Relaxed crystal structures

LiZn3AsSe2 (Imm2), relaxed in HSE06:
{"group": "Imm2", "cell": {"a": 4.111, "b": 12.292, "c": 5.792}, "sites": [["Zn", "2a", 0, 0, 0.005], ["Zn", "4d", 0, 0.3359, 0.9887], ["As", "2b", 0, 0.5, 0.7397], ["Se", "4d", 0, 0.1675, 0.7446], ["Li", "2a", 0, 0, 0.4928]]}

LiZn3SbSe2 (Imm2), relaxed in HSE06:
{"group": "Imm2", "cell": {"a": 4.287, "b": 12.457, "c": 5.939}, "sites": [["Zn", "2a", 0, 0, 0.995], ["Zn", "4d", 0, 0.3299, 0.0098], ["Sb", "2b", 0, 0.5, 0.7418], ["Se", "4d", 0, 0.169, 0.7512], ["Li", "2a", 0, 0, 0.5115]]}

CdZnSeS (Pmm2), relaxed in HSE06:
{"group": "Pmm2", "cell": {"a": 4.049, "b": 4.096, "c": 5.839}, "sites": [["Cd", "1a", 0, 0, 0], ["Se", "1c", 0.5, 0, 0.287], ["Zn", "1d", 0.5, 0.5, 0.5241], ["S", "1b", 0, 0.5, 0.741]]}

ZnAlSbSe (R3m), relaxed in HSE06:
{"group": "R3m", "cell": {"a": 4.234, "c": 20.437}, "sites": [["Zn", "3a", 0, 0, 0], ["Sb", "3a", 0, 0, 0.1282], ["Al", "3a", 0, 0, 0.507], ["Se", "3a", 0, 0, 0.6264]]}

ZnAlSbSe (Pmn21), relaxed in HSE06:
{"group": "Pmn2_1", "cell": {"a": 4.237, "b": 7.188, "c": 6.905}, "sites": [["Al", "2a", 0, 0.0986, 0], ["Sb", "2a", 0, 0.0841, 0.3812], ["Zn", "2a", 0, 0.4169, 0.5341], ["Se", "2a", 0, 0.4255, 0.9018]]}

ZnAlSbSe (Pmm2), relaxed in HSE06:
{"group": "Pmm2", "cell": {"a": 4.235, "b": 12.584, "c": 5.907}, "sites": [["Al", "1a", 0, 0, 0], ["Sb", "1c", 0.5, 0, 0.2647], ["Al", "2h", 0.5, 0.1782, 0.5115], ["Sb", "2g", 0, 0.1793, 0.772], ["Zn", "2g", 0, 0.3408, 0.0466], ["Se", "2h", 0.5, 0.345, 0.2905], ["Zn", "1d", 0.5, 0.5, 0.5632], ["Se", "1b", 0, 0.5, 0.7964]]}

ZnAlSbSe (Cc), relaxed in HSE06:
{"group": "Cc", "cell": {"a": 8.392, "b": 8.395, "c": 7.227, "beta": 124.73}, "sites": [["Zn", "4a", 0, 0.871, 0], ["Al", "4a", 0.49, 0.8823, 0.0017], ["Sb", "4a", 0.8697, 0.8738, 0.2512], ["Se", "4a", 0.3745, 0.8803, 0.251]]}
